Relaxed structures: bilayer HfTe2

The layers stand free in vacuum.

One layer alone (HfTe2), relaxed in r2SCAN+rVV10:
3
Lattice="3.9779 0 0 -1.9889 3.4449 0 0 0 25.92" pbc="T T F"
Te 1.989 1.148 14.603
Hf 0 0 16.347
Te 0 2.297 18.09
